Relaxed surfaces of MnRb3Rh2Hf4O14 (P-1)

Miller indices refer to the conventional cell with roughly a = 8.3 Å, b = 8.4 Å, c = 8.2 Å, alpha = 90.4°, beta = 60.4°, gamma = 120.8°. A slab's termination, or an adsorbate's site, needn't be the most stable one. Unless it was free, the lattice is the bulk crystal's, which may come from another functional.

A (121) slab (16 Hf, 4 Mn, 56 O, 12 Rb and 8 Rh atoms, net moment 16 μB), relaxed in r2SCAN with the first 33 atoms held:
96
Lattice="8.283 0 0 4.0582 17.9719 0 0 0 26.4654" pbc="T T F"
Rb 4.913 13.612 11.918
Hf 9.283 14.205 11.944
Rh 0.551 1.428 11.951
Hf 2.398 4 11.993
Mn 4.094 6.57 11.977
Hf 5.789 9.141 11.961
Rh 7.636 11.713 12.002
Hf 11.245 16.907 12.01
Rb 7.332 17.5 12.036
O 5.612 7.296 12.922
O 2.215 2.151 13.013
O 7.488 9.858 13.002
O 10.979 15.034 13
O 3.987 4.571 13.146
O 9.207 12.499 13.122
O 4.571 17.646 13.059
Rb 10.282 9.855 13.319
O 3.073 7.211 13.517
O 8.294 15.14 13.492
O 7.709 2.064 13.58
O 1.302 4.676 13.638
O 4.793 9.853 13.636
O 10.065 17.559 13.625
O 6.669 12.414 13.717
Rb 4.949 2.21 14.603
Hf 1.035 2.803 14.628
Rh 4.644 7.998 14.636
Hf 9.883 15.711 14.646
Rh 7.672 0.311 14.687
Hf 2.997 5.505 14.695
Rb 7.367 6.098 14.72
Hf 6.491 10.57 14.677
Mn 8.187 13.14 14.662
Rb 6.243 14.983 7.891
O 8.888 14.651 8.248
O 11.139 16.973 8.168
O 8.454 1.525 8.304
O 5.236 9.65 8.301
O 6.951 12.333 8.343
O 1.831 4.356 8.391
O 3.281 6.985 8.442
Rb 8.826 6.736 9.209
Hf 10.386 15.551 9.246
Hf 1.463 2.607 9.31
Hf 4.77 7.93 9.281
Hf 6.699 10.618 9.301
Rh 8.607 12.992 9.299
Mn 4.057 17.931 9.28
Rh 3.314 5.186 9.394
Rb 2.964 11.028 9.52
O 6.713 8.596 10.19
O 8.547 11.072 10.211
O 1.541 0.684 10.278
O 3.289 3.239 10.298
O 10.43 13.639 10.257
O 3.914 16.101 10.339
O 5.025 6.124 10.355
Rb 6.065 3.264 10.949
O 4.03 8.76 10.895
O 7.62 13.456 10.945
O 9.469 16.114 10.92
O 7.17 0.68 10.982
O 8.884 3.323 10.95
O 5.843 11.096 11.022
O 2.532 5.898 11.071
O 9.761 13.803 15.535
O 1.08 1.026 15.583
O 6.413 8.627 15.614
O 2.825 3.6 15.685
O 4.649 6.275 15.676
O 8.254 10.941 15.723
O 11.684 16.387 15.657
O 8.41 3.537 16.322
O 1.81 6.047 16.286
O 7.279 13.592 16.264
O 9.002 16.46 16.326
O 6.707 1.034 16.377
O 3.699 8.665 16.353
O 5.576 11.177 16.401
Rb 6.203 16.696 16.608
Rh 8.991 14.505 17.226
Mn 8.312 1.724 17.341
Rh 3.601 6.724 17.312
Rb 9.235 8.546 17.335
Hf 5.514 9.099 17.34
Hf 7.502 11.762 17.344
Hf 10.847 17.09 17.318
Hf 1.908 4.121 17.394
Rb 3.433 12.9 17.488
O 8.252 0.054 18.202
O 8.992 12.725 18.182
O 10.477 15.327 18.222
O 1.403 2.503 18.323
O 5.168 7.48 18.315
O 6.989 10.091 18.33
O 3.172 5.229 18.458

A (3-12) slab (16 Hf, 4 Mn, 56 O, 12 Rb and 8 Rh atoms, net moment 16 μB), relaxed in r2SCAN with the first 34 atoms held:
96
Lattice="8.32 0 0 -4.2569 18.106 0 0 0 26.0932" pbc="T T F"
Rb 3.622 12.43 11.064
Hf 6.491 2.524 11.617
Mn 0 0 11.72
Hf 4.772 5.218 11.747
Rh 2.95 7.758 11.744
Rb -2.128 9.053 11.72
Rh 1.113 10.347 11.696
Hf -0.709 12.888 11.693
Hf -2.428 15.582 11.823
Rb 0.441 5.676 12.376
O 1.236 8.502 12.645
O 4.897 3.386 12.745
O 4.179 16.397 12.662
O 6.457 0.844 12.813
O 3.169 5.991 12.837
O -0.536 11.12 12.767
O -2.35 13.701 12.76
O 0.941 0.693 13.256
O 7.533 3.297 13.348
O 5.973 5.84 13.281
O 2.204 11.089 13.333
O 0.39 13.669 13.326
O 3.995 8.393 13.431
O -1.382 16.288 13.448
Rb 3.669 1.008 13.717
Hf 7.658 1.466 14.346
Hf 2.282 9.207 14.27
Rh -3.097 17.031 14.349
Mn 4.11 6.684 14.373
Hf 0.562 11.902 14.4
Rh -1.259 14.442 14.397
Rb 1.982 15.737 14.373
Hf 5.939 4.16 14.476
Rb 4.552 12.36 15.029
O 3.143 8.041 8.018
O -1.878 15.862 8.038
O 5.25 5.521 8.133
O -0.294 13.034 8.072
O 0.689 0.573 8.25
Rb -0.375 5.644 8.179
O 1.4 10.692 8.166
O 7.083 3.01 8.302
Mn -0.036 11.443 9.044
Hf -1.625 14.107 8.973
Rh 7.359 1.285 9.146
Rh 5.467 3.782 9.116
Hf 3.76 6.485 9.059
Hf -3.238 16.9 9.073
Hf 1.863 9.081 9.183
Rb 2.481 2.134 9.736
Rb 0.638 17.014 9.685
O 5.483 1.854 9.998
O -3.378 14.937 10.049
O 3.666 4.62 10.069
O 1.876 7.04 10.074
O 0.032 9.69 10.057
O -1.764 12.254 10.052
O 3.309 17.446 10.118
O 6.472 4.451 10.732
O 4.685 7.076 10.716
O -0.752 14.752 10.676
O -2.187 17.356 10.671
O 2.87 9.627 10.818
O 0.963 12.168 10.782
O -0.048 1.744 10.872
O 4.159 4.94 15.221
O -1.11 12.622 15.311
O -3.016 15.163 15.275
O 5.959 2.233 15.362
O 2.04 7.434 15.422
O 0.605 10.038 15.417
O 3.489 17.714 15.377
O 0.444 2.064 16.024
O 4.865 7.344 15.976
O 3.231 9.853 16.044
O 1.617 12.536 16.041
O -0.178 15.1 16.036
O -2.022 17.75 16.019
O 6.947 4.829 16.095
Rb 1.629 4.55 16.357
Rb -0.785 7.776 16.408
Rh 5.071 5.399 16.947
Hf -2.01 15.709 16.91
Hf 0.35 0.199 17.034
Rh 6.964 2.901 16.977
Hf 3.092 7.89 17.02
Mn -0.11 13.347 17.049
Hf 1.479 10.683 17.12
O 5.347 3.673 17.791
O 3.421 6.111 17.844
Rb 4.486 1.04 17.914
O -1.546 14.097 17.928
O 7.181 1.162 17.96
O 0.148 11.756 18.021
O 1.732 8.928 18.055
O -3.289 16.749 18.076
